Relaxed structures: P-62m Pd2Si(10-10) on Fm-3m NbN(100)

4 cells of Pd2Si(10-10) on 9 of NbN(100), with [0001] along [01-3]; the film is strained by +1.4% and −4.7% in the plane and +2.5% along its normal. The learned potential PET-MAD placed the film on the substrate, for up to three pairs of terminations. DFT then relaxed up to 6 Å on each side of the interface, with the rest of the substrate held and the rest of the film rigid, and the same atoms of each slab alone.

The strained slab of P-62m Pd2Si(10-10) alone (72 Pd and 36 Si atoms), relaxed in r2SCAN+rVV10:
108
Lattice="3.1143 6.2286 0 -12.4572 3.1143 0 0 0 28.8" pbc="T T F"
Pd -0.377 1.287 6.563
Pd -5.655 4.841 6.593
Pd 1.38 4.78 6.572
Pd -4.229 7.435 6.551
Si -10.697 3.572 7.023
Si -3.66 3.642 7.032
Si -2.205 6.306 6.987
Si -9.205 6.464 6.996
Pd -3.142 1.221 7.162
Pd -8.31 4.039 7.199
Pd -1.252 4.021 7.238
Pd -7.007 7.475 7.157
Pd -5.539 2.476 8.363
Pd -11.107 5.663 8.486
Pd -9.369 8.677 8.539
Si -1.022 1.703 8.739
Pd -4.057 5.641 8.656
Si -4.838 8.063 8.698
Si -6.447 4.766 8.781
Si 0.631 4.942 8.763
Pd -8.378 6.073 9.22
Pd -1.373 6.093 9.235
Pd -9.896 3.083 9.279
Pd -2.909 3.063 9.273
Pd -2.309 0.652 10.725
Pd 0.327 1.139 10.714
Si -4.418 1.865 10.7
Pd -5.122 4.193 10.732
Pd 1.908 4.267 10.718
Pd -6.183 6.865 10.722
Pd -3.547 7.446 10.703
Si -8.297 8.094 10.72
Pd -7.757 3.802 10.849
Pd -0.732 3.778 10.833
Si -9.914 5.028 10.753
Si -2.902 5.026 10.779
Pd -9.968 3.048 12.256
Pd -2.961 3.048 12.256
Pd -8.411 6.162 12.256
Pd -1.403 6.162 12.256
Si -0.966 1.838 12.643
Si -6.416 4.952 12.643
Si 0.592 4.952 12.643
Si -4.858 8.066 12.643
Pd -5.585 2.539 12.963
Pd -11.035 5.653 12.963
Pd -4.028 5.653 12.963
Pd -9.478 8.767 12.963
Pd -2.863 0.982 14.23
Pd -8.313 4.097 14.23
Pd -1.306 4.097 14.23
Pd -6.756 7.211 14.23
Si -10.698 3.394 14.55
Si -3.691 3.394 14.55
Si -9.141 6.509 14.55
Si -2.134 6.509 14.55
Pd -0.238 1.493 14.935
Pd -5.688 4.608 14.935
Pd 1.319 4.608 14.935
Pd -4.13 7.722 14.935
Pd -5.045 2.202 16.465
Pd -9.391 2.701 16.468
Pd -2.384 2.701 16.468
Si -7.16 3.451 16.467
Si -0.152 3.451 16.467
Pd -10.495 5.316 16.465
Pd -3.488 5.316 16.465
Pd -7.834 5.816 16.468
Pd -0.827 5.816 16.468
Si -5.602 6.565 16.467
Si 1.405 6.565 16.467
Pd -8.938 8.431 16.465
Pd -0.24 1.49 18.006
Pd -5.69 4.604 18.006
Pd 1.317 4.604 18.006
Pd -4.133 7.718 18.006
Si -10.697 3.387 18.362
Si -3.69 3.387 18.362
Si -9.14 6.501 18.362
Si -2.133 6.501 18.362
Pd -2.879 0.987 18.663
Pd -8.329 4.101 18.663
Pd -1.322 4.101 18.663
Pd -6.772 7.216 18.663
Pd -5.543 2.495 19.944
Pd -10.993 5.609 19.944
Pd -3.985 5.609 19.944
Pd -9.435 8.723 19.944
Si -0.884 1.804 20.318
Si -6.334 4.918 20.318
Si 0.673 4.918 20.318
Si -4.777 8.032 20.318
Pd -9.935 3.004 20.634
Pd -2.928 3.004 20.634
Pd -8.378 6.118 20.634
Pd -1.371 6.118 20.634
Pd -2.205 0.572 21.885
Pd -7.655 3.687 21.885
Pd -0.648 3.687 21.885
Pd -6.098 6.801 21.885
Si -4.32 1.816 22.142
Si -9.77 4.931 22.142
Si -2.763 4.931 22.142
Si -8.213 8.045 22.142
Pd 0.497 1.023 22.233
Pd -4.953 4.138 22.233
Pd 2.054 4.138 22.233
Pd -3.396 7.252 22.233

The interface (54 N, 54 Nb, 72 Pd and 36 Si atoms), relaxed in r2SCAN+rVV10:
216
Lattice="3.1143 6.2286 0 -12.4572 3.1143 0 0 0 43.2" pbc="T T F"
N -12.449 3.116 7.07
N -9.335 3.116 7.07
N -6.221 3.116 7.07
N -3.106 3.116 7.07
N 0.008 3.116 7.07
N -9.335 6.23 7.07
N -6.221 6.23 7.07
N -3.106 6.23 7.07
N 0.008 6.23 7.07
Nb -4.666 1.558 7.345
Nb -1.551 1.558 7.345
Nb -10.894 4.672 7.345
Nb -7.78 4.672 7.345
Nb -4.666 4.672 7.345
Nb -1.551 4.672 7.345
Nb 1.563 4.672 7.345
Nb -7.78 7.786 7.345
Nb -4.666 7.786 7.345
Nb 0.001 0.001 9.268
Nb -9.342 3.116 9.268
Nb -6.228 3.116 9.268
Nb -3.113 3.116 9.268
Nb 0.001 3.116 9.268
Nb -9.342 6.23 9.268
Nb -6.228 6.23 9.268
Nb -3.113 6.23 9.268
Nb 0.001 6.23 9.268
N -4.67 1.559 9.455
N -1.556 1.559 9.455
N -10.899 4.673 9.455
N -7.785 4.673 9.455
N -4.67 4.673 9.455
N -1.556 4.673 9.455
N 1.558 4.673 9.455
N -7.785 7.788 9.455
N -4.67 7.788 9.455
N 0 0 11.621
Nb -4.671 1.557 11.621
Nb -1.557 1.557 11.621
N -9.343 3.114 11.621
N -6.229 3.114 11.621
N -3.114 3.114 11.621
N 0 3.114 11.621
Nb -10.9 4.671 11.621
Nb -7.786 4.671 11.621
Nb -4.671 4.671 11.621
Nb -1.557 4.671 11.621
Nb 1.557 4.671 11.621
N -9.343 6.229 11.621
N -6.229 6.229 11.621
N -3.114 6.229 11.621
N 0 6.229 11.621
Nb -7.786 7.786 11.621
Nb -4.671 7.786 11.621
N 1.756 4.63 13.745
N -10.863 4.829 13.742
N -4.561 1.377 13.764
N -1.65 1.574 13.768
Nb -6.08 3.037 13.834
Nb -3.29 3.107 13.781
Nb -9.39 3.218 13.787
Nb -0.003 3.225 13.781
N -4.732 4.792 13.785
Nb 0.02 6 13.788
Nb -9.116 6.208 13.753
Nb -6.387 6.217 13.772
Nb -3.063 6.184 13.762
N -4.688 7.789 13.777
N -7.797 7.921 13.835
Nb 0.029 0.141 13.902
N -7.691 4.516 13.901
N -1.663 4.589 13.933
Nb -11.017 4.596 15.915
Nb 1.4 4.597 15.926
Nb -1.419 1.548 15.99
Nb -4.743 1.558 15.959
N -9.339 3.099 16.049
N -3.092 3.071 16.047
N -0.045 3.122 16.042
Nb -4.756 4.543 15.998
N -9.472 6.215 15.972
N -6.086 6.238 15.986
N -3.171 6.159 16.016
N -0.006 6.277 16.038
Nb -7.772 7.597 16.034
Nb -4.508 7.82 16.001
N -9.359 9.165 16.044
N -6.28 3.161 16.098
Nb -7.804 4.782 16.136
Nb -1.592 4.716 16.216
N -10.938 4.7 18.002
Nb 0.014 0.101 18.126
N -1.514 1.541 18.149
N -4.722 1.607 18.074
N -4.72 4.564 18.124
N 1.528 4.623 18.073
N -4.634 7.761 18.056
Nb -9.262 3.215 18.248
Nb -0.083 6.028 18.236
Nb -9.302 6.148 18.177
Nb -6.315 6.091 18.152
Nb -3.028 6.19 18.22
N -7.706 7.763 18.208
Nb -3.021 3.169 18.262
N -7.662 4.521 18.285
N -1.389 4.459 18.366
Nb -6.203 2.99 18.844
Nb 0.178 2.987 18.943
Pd -8.225 7.987 20.363
Pd -4.108 1.563 20.504
Pd -9.78 4.848 20.658
Pd -2.787 4.916 20.669
Si 0.422 1.02 20.846
Si -10.453 7.12 20.808
Si -3.367 7.291 20.838
Si -4.939 3.984 20.884
Pd -8.511 2.313 20.992
Pd -6.937 5.301 21.039
Pd 0.009 5.175 21.095
Pd -1.492 2.416 21.166
Pd 2.263 6.021 22.506
Si -6.778 7.224 22.53
Si -2.907 0.97 22.559
Pd -4.706 6.045 22.562
Pd -6.33 2.918 22.708
Pd -10.648 3.287 22.73
Si -8.426 4.146 22.661
Pd -9.014 6.55 22.716
Pd 0.757 2.885 22.833
Pd -3.646 3.3 22.8
Si -1.411 4.151 22.793
Pd -2.034 6.55 22.793
Pd -1.468 2.083 24.2
Pd -6.877 5.291 24.17
Pd 0.15 5.296 24.194
Pd -5.368 8.34 24.184
Si -11.933 4 24.617
Si -4.947 4.022 24.644
Si -10.336 7.175 24.627
Si -3.371 7.187 24.644
Pd -9.501 4.732 24.914
Pd -4.029 1.59 25.011
Pd -2.487 4.731 24.962
Pd -7.942 7.834 24.969
Pd -6.816 3.191 26.186
Pd 0.191 3.191 26.186
Pd -5.259 6.306 26.186
Pd 1.748 6.306 26.186
Si -9.201 2.489 26.506
Si -2.194 2.489 26.506
Si -7.644 5.604 26.506
Si -0.637 5.604 26.506
Pd -11.198 3.702 26.89
Pd -4.191 3.702 26.89
Pd -9.641 6.816 26.89
Pd -2.633 6.817 26.89
Pd -3.548 1.297 28.42
Pd -0.887 1.796 28.424
Si -5.662 2.546 28.423
Pd -8.998 4.411 28.42
Pd -1.991 4.411 28.42
Pd -6.337 4.91 28.424
Pd 0.67 4.911 28.424
Si -11.112 5.66 28.423
Si -4.105 5.66 28.423
Pd -7.441 7.526 28.42
Pd -4.78 8.025 28.424
Si -9.555 8.774 28.423
Pd -11.196 3.699 29.954
Pd -4.188 3.699 29.954
Pd -9.638 6.814 29.954
Pd -2.631 6.814 29.954
Si -9.201 2.49 30.341
Si -2.193 2.49 30.341
Si -7.643 5.604 30.341
Si -0.636 5.604 30.341
Pd -6.813 3.191 30.661
Pd 0.194 3.191 30.661
Pd -5.256 6.305 30.661
Pd 1.751 6.305 30.661
Pd -4.054 1.615 31.871
Pd -9.504 4.729 31.871
Pd -2.497 4.729 31.871
Pd -7.946 7.844 31.871
Si -11.943 4.058 32.203
Si -4.936 4.058 32.203
Si -10.386 7.172 32.203
Si -3.379 7.173 32.203
Pd -8.463 2.146 32.637
Pd -1.456 2.146 32.637
Pd -6.906 5.26 32.637
Pd 0.101 5.26 32.637
Pd -10.627 3.378 34.045
Pd -3.62 3.378 34.045
Pd -9.07 6.492 34.045
Pd -2.063 6.492 34.045
Si -2.951 1.024 34.212
Pd -6.32 2.914 34.242
Pd 0.687 2.914 34.242
Si -8.401 4.138 34.212
Si -1.394 4.138 34.212
Pd -4.763 6.028 34.242
Pd 2.244 6.028 34.242
Si -6.844 7.253 34.212
Pd -8.563 2.222 35.745
Pd -1.556 2.222 35.745
Pd -7.006 5.336 35.745
Pd 0.001 5.336 35.745
Si 0.462 0.997 35.965
Si -4.988 4.111 35.965
Si 2.019 4.111 35.965
Si -3.431 7.225 35.965
Pd -4.359 1.816 36.216
Pd -9.809 4.931 36.216
Pd -2.802 4.931 36.216
Pd -8.252 8.045 36.216

The strained slab of P-62m Pd2Si(10-10) alone (72 Pd and 36 Si atoms), relaxed in r2SCAN+rVV10:
108
Lattice="3.1143 6.2286 0 -12.4572 3.1143 0 0 0 28.8" pbc="T T F"
Pd -4.514 2.018 6.618
Pd -9.964 5.132 6.618
Pd -2.957 5.132 6.618
Pd -8.407 8.247 6.618
Si 0.308 1.204 6.852
Si -5.141 4.319 6.852
Si 1.866 4.319 6.852
Si -3.584 7.433 6.852
Pd -8.707 2.414 7.07
Pd -1.7 2.414 7.07
Pd -7.15 5.529 7.07
Pd -0.143 5.529 7.07
Pd -6.45 3.109 8.545
Pd 0.557 3.109 8.545
Pd -4.892 6.223 8.545
Pd 2.115 6.223 8.545
Si -3.099 1.217 8.59
Si -8.549 4.331 8.59
Si -1.542 4.331 8.59
Si -6.992 7.445 8.59
Pd -10.776 3.578 8.784
Pd -3.769 3.578 8.784
Pd -9.219 6.692 8.784
Pd -2.212 6.692 8.784
Pd -8.572 2.324 10.158
Pd -1.565 2.324 10.158
Pd -7.015 5.438 10.158
Pd -0.008 5.438 10.158
Si 0.392 1.117 10.635
Si -5.058 4.231 10.635
Si 1.949 4.231 10.635
Si -3.501 7.346 10.635
Pd -4.152 1.784 10.947
Pd -9.602 4.898 10.947
Pd -2.595 4.898 10.947
Pd -8.045 8.013 10.947
Pd -6.935 3.372 12.163
Pd 0.072 3.372 12.163
Pd -5.378 6.486 12.163
Pd 1.63 6.486 12.163
Si -9.32 2.67 12.483
Si -2.313 2.67 12.483
Si -7.763 5.784 12.483
Si -0.756 5.784 12.483
Pd -11.316 3.883 12.868
Pd -4.309 3.883 12.868
Pd -9.759 6.997 12.868
Pd -2.752 6.997 12.868
Pd -3.666 1.478 14.398
Pd -1.006 1.977 14.401
Si -5.781 2.726 14.4
Si 1.226 2.726 14.4
Pd -9.117 4.592 14.398
Pd -2.109 4.592 14.398
Pd -6.455 5.091 14.401
Pd 0.552 5.091 14.401
Si -4.224 5.841 14.4
Si 2.783 5.841 14.4
Pd -7.559 7.706 14.398
Pd -4.898 8.205 14.401
Pd -11.314 3.88 15.931
Pd -4.307 3.88 15.931
Pd -9.757 6.994 15.931
Pd -2.75 6.994 15.931
Si -9.319 2.67 16.318
Si -2.312 2.67 16.318
Si -7.762 5.784 16.318
Si -0.755 5.784 16.318
Pd -6.932 3.371 16.638
Pd 0.076 3.371 16.638
Pd -5.374 6.486 16.638
Pd 1.633 6.486 16.638
Pd -4.172 1.796 17.848
Pd -9.622 4.91 17.848
Pd -2.615 4.91 17.848
Pd -8.065 8.024 17.848
Si 0.395 1.125 18.18
Si -5.055 4.239 18.18
Si 1.952 4.239 18.18
Si -3.498 7.353 18.18
Pd -8.582 2.327 18.615
Pd -1.574 2.327 18.615
Pd -7.024 5.441 18.615
Pd -0.017 5.441 18.615
Pd -10.746 3.558 20.023
Pd -3.739 3.558 20.023
Pd -9.189 6.673 20.023
Pd -2.181 6.673 20.023
Si -3.07 1.204 20.189
Pd -6.439 3.094 20.219
Pd 0.568 3.094 20.219
Si -8.52 4.319 20.189
Si -1.513 4.319 20.189
Pd -4.882 6.209 20.219
Pd 2.126 6.209 20.219
Si -6.963 7.433 20.189
Pd -8.682 2.402 21.723
Pd -1.674 2.402 21.723
Pd -7.124 5.517 21.723
Pd -0.117 5.517 21.723
Si 0.343 1.177 21.942
Si -5.107 4.291 21.942
Si 1.9 4.291 21.942
Si -3.549 7.406 21.942
Pd -4.478 1.997 22.193
Pd -9.928 5.111 22.193
Pd -2.921 5.111 22.193
Pd -8.371 8.226 22.193

The strained slab of P-62m Pd2Si(10-10) alone (72 Pd and 36 Si atoms), relaxed in r2SCAN+rVV10:
108
Lattice="3.1143 6.2286 0 -12.4572 3.1143 0 0 0 28.8" pbc="T T F"
Pd 0.122 1.631 6.553
Pd -5.328 4.745 6.553
Pd 1.679 4.745 6.553
Pd -3.771 7.859 6.553
Si -4.685 2.412 6.66
Si -10.134 5.525 6.662
Si -3.127 5.525 6.662
Si -8.578 8.64 6.661
Pd -2.582 1.19 6.958
Pd -8.032 4.304 6.96
Pd -1.024 4.304 6.961
Pd -6.475 7.418 6.959
Pd -10.315 3.611 8.172
Pd -3.308 3.61 8.172
Pd -8.758 6.726 8.171
Pd -1.751 6.726 8.171
Si -8.242 2.403 8.494
Si -1.235 2.403 8.493
Si -6.684 5.519 8.494
Si 0.323 5.519 8.494
Pd -5.903 3.087 8.847
Pd 1.105 3.086 8.848
Pd -4.344 6.199 8.849
Pd 2.662 6.2 8.848
Pd -3.253 1.587 10.144
Pd -8.704 4.703 10.144
Pd -1.698 4.704 10.145
Pd -7.147 7.817 10.145
Si -11.067 3.989 10.446
Si -4.06 3.988 10.446
Si -9.51 7.103 10.446
Si -2.502 7.105 10.446
Pd -7.617 2.085 10.807
Pd -0.61 2.085 10.807
Pd -6.06 5.199 10.808
Pd 0.947 5.198 10.807
Si -2.088 0.94 12.348
Pd -5.423 2.805 12.346
Pd -9.769 3.304 12.349
Pd -2.762 3.304 12.349
Si -7.538 4.054 12.348
Si -0.53 4.054 12.348
Pd -10.873 5.919 12.346
Pd -3.866 5.919 12.346
Pd -8.212 6.419 12.349
Pd -1.205 6.419 12.349
Si -5.981 7.168 12.348
Pd -9.316 9.034 12.346
Pd -7.621 2.093 13.879
Pd -0.614 2.093 13.879
Pd -6.064 5.208 13.879
Pd 0.944 5.208 13.879
Si -11.076 3.998 14.267
Si -4.069 3.998 14.267
Si -9.519 7.112 14.267
Si -2.511 7.112 14.267
Pd -3.238 1.585 14.586
Pd -8.688 4.699 14.586
Pd -1.681 4.699 14.586
Pd -7.131 7.813 14.586
Pd -5.966 3.142 15.854
Pd 1.041 3.142 15.854
Pd -4.409 6.257 15.854
Pd 2.598 6.257 15.854
Si -8.351 2.44 16.174
Si -1.344 2.44 16.174
Si -6.794 5.555 16.174
Si 0.213 5.555 16.174
Pd -10.348 3.653 16.558
Pd -3.341 3.653 16.558
Pd -8.791 6.768 16.558
Pd -1.783 6.768 16.558
Pd -2.678 1.248 18.031
Pd -8.128 4.362 18.031
Pd -1.121 4.362 18.031
Pd -6.571 7.477 18.031
Pd -0.033 1.745 18.101
Si -4.811 2.496 18.063
Pd -5.483 4.86 18.101
Pd 1.524 4.86 18.101
Si -10.261 5.611 18.063
Si -3.253 5.611 18.063
Pd -3.926 7.974 18.101
Si -8.703 8.725 18.063
Pd -10.31 3.634 19.551
Pd -3.302 3.634 19.551
Pd -8.752 6.748 19.551
Pd -1.745 6.748 19.551
Si -8.381 2.35 20.015
Si -1.374 2.35 20.015
Si -6.824 5.465 20.015
Si 0.183 5.465 20.015
Pd -5.928 3.087 20.324
Pd 1.079 3.087 20.324
Pd -4.37 6.202 20.324
Pd 2.637 6.202 20.324
Pd -3.442 1.744 21.61
Pd -8.892 4.858 21.61
Pd -1.885 4.858 21.61
Pd -7.335 7.973 21.61
Si -11.164 4.066 21.809
Si -4.157 4.066 21.809
Si -9.607 7.18 21.809
Si -2.6 7.18 21.809
Pd -7.737 2.138 22.217
Pd -0.73 2.138 22.217
Pd -6.18 5.252 22.217
Pd 0.827 5.252 22.217
